Relaxed surfaces of PaBiK2O6 (Fm-3m)

Miller indices refer to the conventional cell with roughly a = 8.5 Å. A slab's termination, or an adsorbate's site, needn't be the most stable one. Unless it was free, the lattice is the bulk crystal's, which may come from another functional.

A (100) slab (3 Bi, 6 K, 18 O and 3 Pa atoms), relaxed in r2SCAN with the first 10 atoms held:
30
Lattice="6.0255 0 0 0 6.0255 0 0 0 26.2362" pbc="T T F"
O 3.013 3.013 12.041
O 0 0 12.09
K 3.013 0 12.065
K 0 3.013 12.065
Bi 0 0 14.195
O 1.489 1.489 14.195
O 4.536 1.489 14.195
Pa 3.013 3.013 14.195
O 1.489 4.536 14.195
O 4.536 4.536 14.195
O 0 0 7.923
K 3.013 0 7.878
K 0 3.013 7.878
O 3.013 3.013 7.859
Pa 0 0 9.919
Bi 3.013 3.013 9.889
O 1.529 1.529 9.994
O 4.497 1.529 9.994
O 1.529 4.497 9.994
O 4.497 4.497 9.994
O 0 0 16.314
K 3.013 0 16.313
K 0 3.013 16.313
O 3.013 3.013 16.398
Pa 0 0 18.432
O 1.463 1.463 18.522
O 4.563 1.463 18.522
Bi 3.013 3.013 18.456
O 1.463 4.563 18.522
O 4.563 4.563 18.522

A (100) slab (3 Bi, 6 K, 18 O and 3 Pa atoms), relaxed in r2SCAN:
30
Lattice="6.0255 0 0 0 6.0255 0 0 0 28.391" pbc="T T F"
O 0 0 7.888
K 0 3.013 7.879
Pa 0 0 9.801
O 1.537 1.604 9.836
O 4.488 1.604 9.836
O 1.537 4.422 9.836
O 4.488 4.422 9.836
Bi 3.013 3.013 10.04
O 0 0 12.034
K 3.013 0 12.025
K 0 3.013 12.046
O 3.013 3.013 12.06
Bi 0 0 14.195
O 1.496 1.495 14.195
O 4.529 1.495 14.195
Pa 3.013 3.013 14.195
O 1.496 4.531 14.195
O 4.529 4.531 14.195
K 0 3.013 16.345
O 3.013 3.013 16.331
O 0 0 16.357
K 3.013 0 16.365
Bi 3.013 3.013 18.351
Pa 0 0 18.59
O 1.537 1.604 18.555
O 4.488 1.604 18.555
O 1.537 4.422 18.555
O 4.488 4.422 18.555
O 0 0 20.503
K 0 3.013 20.512

A (210) slab (6 Bi, 12 K, 36 O and 6 Pa atoms), relaxed in r2SCAN:
60
Lattice="8.5214 0 0 -4.2607 9.5272 0 0 0 27.0145" pbc="T T F"
K 6.298 1.247 7.994
O 0.05 5.807 8.089
O 2.099 7.88 8.351
O -2.105 7.562 8.704
Pa 0.016 7.585 8.792
Bi 4.245 7.659 8.797
O -0.166 2.704 8.901
O 4.438 2.932 8.929
K 2.11 4.423 9.297
K -2.06 4.668 9.621
O 0.04 9.499 9.553
O 4.217 9.36 9.888
O 4.077 6.416 10.428
Pa 0.016 1.905 10.682
O 2.17 1.922 10.7
Bi 4.264 1.915 10.65
O 6.371 1.787 10.828
O 0.121 6.854 10.786
O 0.003 3.931 11.556
K -2.107 8.614 11.621
K 2.121 8.611 11.663
O 4.276 3.718 11.825
O 4.182 0.8 12.45
O -2.115 5.796 12.441
Pa 4.248 5.691 12.534
O 0.112 1.055 12.626
Bi -0.001 5.742 12.565
O 2.105 5.719 12.673
O 4.276 7.703 13.334
K 6.39 2.847 13.511
K 2.131 2.869 13.503
O -0.016 7.54 13.68
O 2.156 9.524 14.341
O -0.112 4.662 14.388
Bi 4.262 9.501 14.449
Pa 4.274 0.025 14.481
O 4.339 4.916 14.565
O -2.145 9.447 14.574
O 4.245 1.998 15.19
K -2.154 6.63 15.394
K 2.14 6.633 15.351
O -0.003 1.785 15.459
O 2.15 3.929 16.186
O 4.14 8.389 16.229
Pa -0.016 3.811 16.332
O 6.352 3.794 16.314
Bi 4.257 3.802 16.364
O 0.184 8.827 16.586
O 0.044 5.884 17.127
K 2.06 1.049 17.394
O 4.221 5.744 17.461
K 6.411 1.294 17.718
O 4.084 2.784 18.085
O 0.166 3.012 18.113
Bi 0.016 7.585 18.218
Pa 4.245 7.658 18.223
O -2.156 7.682 18.31
O 2.162 7.364 18.663
O 4.21 9.437 18.926
K 2.223 4.47 19.021

A (210) slab (6 Bi, 12 K, 36 O and 6 Pa atoms), relaxed in r2SCAN:
60
Lattice="8.5214 0 0 -4.2607 9.5272 0 0 0 27.0145" pbc="T T F"
K 6.276 1.28 7.974
O 0.073 5.83 8.085
O 2.11 7.987 8.37
O -2.121 7.496 8.664
Pa 0.018 7.603 8.788
Bi 4.245 7.665 8.816
O -0.16 2.669 8.89
O 4.43 2.949 8.939
K 2.099 4.416 9.304
O 0.004 9.514 9.537
K -2.047 4.675 9.597
O 4.283 9.332 9.951
O 4.058 6.386 10.412
Pa 0.019 1.901 10.686
O 2.174 1.936 10.723
Bi 4.265 1.922 10.657
O 6.369 1.769 10.812
O 0.117 6.873 10.786
O -0.009 3.945 11.523
K -2.094 8.617 11.64
K 2.12 8.613 11.67
O 4.29 3.715 11.838
O -2.117 5.807 12.44
O 4.191 0.792 12.452
Pa 4.247 5.693 12.532
O 0.103 1.075 12.649
Bi -0.001 5.741 12.556
O 2.105 5.716 12.663
O 4.27 7.708 13.33
K 6.392 2.843 13.508
K 2.129 2.873 13.506
O -0.01 7.536 13.684
O 6.416 0 14.351
O -0.103 4.642 14.365
Pa 4.274 0.023 14.483
Bi 4.262 9.502 14.458
O 4.33 4.924 14.563
O -2.143 9.436 14.574
O 4.231 2.002 15.176
K 2.141 6.63 15.344
K -2.167 6.627 15.374
O 0.009 1.772 15.491
O 2.152 3.947 16.203
O 4.144 8.371 16.228
Pa -0.019 3.816 16.328
O 6.347 3.78 16.291
Bi 4.257 3.795 16.357
O 0.203 8.857 16.602
O -0.022 5.911 17.064
K 2.047 1.042 17.418
O 4.257 5.73 17.477
K 6.422 1.3 17.711
O 4.091 2.767 18.076
O 0.16 3.047 18.124
Bi 0.015 7.578 18.198
Pa 4.243 7.64 18.226
O -2.14 7.748 18.35
O 2.151 7.256 18.645
O 4.188 9.414 18.929
K 2.245 4.436 19.041

A (110) slab (4 Bi, 8 K, 24 O and 4 Pa atoms), relaxed in r2SCAN:
40
Lattice="6.0255 0 0 0 8.5214 0 0 0 27.6456" pbc="T T F"
O 1.561 4.261 8.087
O 1.638 0 8.269
K 2.974 2.194 9.112
K 2.974 6.327 9.112
O 5.833 2.155 9.307
O 5.833 6.366 9.307
Pa 0.078 0 9.373
Bi 0.118 4.261 9.415
O 4.365 4.261 10.532
O 4.35 0 10.626
O 1.337 0 11.115
O 1.331 4.261 11.084
Bi 3.065 0 12.309
O 3.07 2.115 12.33
Pa 3.079 4.261 12.328
O 3.07 6.406 12.33
K 0.043 2.123 12.365
K 0.043 6.398 12.365
O 4.717 0 13.638
O 4.759 4.261 13.665
O 1.746 0 13.981
O 1.704 4.261 14.008
Pa 0.066 0 15.317
O 0.057 2.145 15.316
K 3.055 2.137 15.281
Bi 0.052 4.261 15.337
O 0.057 6.376 15.316
K 3.055 6.384 15.281
O 4.35 4.261 16.531
O 4.343 0 16.562
O 1.338 4.261 17.02
O 1.352 0 17.113
Bi 3.131 0 18.23
O 2.821 2.105 18.339
Pa 3.091 4.261 18.273
O 2.821 6.416 18.339
K 5.987 2.067 18.533
K 5.987 6.455 18.533
O 4.651 4.261 19.376
O 4.574 0 19.558

A (111) slab (6 Bi, 12 K, 36 O and 6 Pa atoms), relaxed in r2SCAN:
60
Lattice="6.0255 0 0 0 10.4366 0 0 0 30.3195" pbc="T T F"
Bi 0 3.498 7.762
O 0 1.794 8.884
O 1.464 4.343 8.898
O 4.561 4.343 8.898
K 3.013 1.603 9.131
K 0 7.07 9.123
O 3.013 6.885 9.202
O 1.575 9.727 9.304
O 4.451 9.727 9.304
Pa 3.013 5.228 10.203
Pa 0 10.426 10.209
O 3.013 3.438 11.374
K 0 3.483 11.448
K 3.013 8.667 11.376
O 1.466 0.943 11.476
O 4.559 0.943 11.476
O 1.463 6.033 11.536
O 4.562 6.033 11.536
O 0 8.646 11.521
Bi 3.013 1.752 12.694
Bi 0 6.941 12.724
O 3.013 0.032 13.886
O 1.536 2.648 13.883
O 4.49 2.648 13.883
K 3.013 5.233 13.91
O 1.493 7.806 13.943
O 4.533 7.806 13.943
K 0 10.425 13.895
O 0 5.258 13.999
Pa 0 3.479 15.16
Pa 3.013 8.697 15.16
O 0 1.7 16.32
K 3.013 1.725 16.41
O 1.536 4.309 16.436
O 4.49 4.309 16.436
O 3.013 6.925 16.433
K 0 6.969 16.424
O 1.493 9.588 16.376
O 4.533 9.588 16.376
Bi 0 0.017 17.596
Bi 3.013 5.206 17.626
O 1.463 0.925 18.784
O 4.562 0.925 18.784
O 1.466 6.015 18.844
O 4.559 6.015 18.844
O 0 8.749 18.798
K 0 3.474 18.872
O 3.013 3.519 18.946
K 3.013 8.727 18.943
Pa 3.013 1.729 20.116
Pa 0 6.968 20.111
O 1.575 7.667 21.015
O 4.451 7.667 21.015
O 3.013 0.072 21.118
K 3.013 5.355 21.189
K 0 10.324 21.197
O 1.464 2.615 21.422
O 4.561 2.615 21.422
O 0 5.164 21.436
Bi 0 3.46 22.557
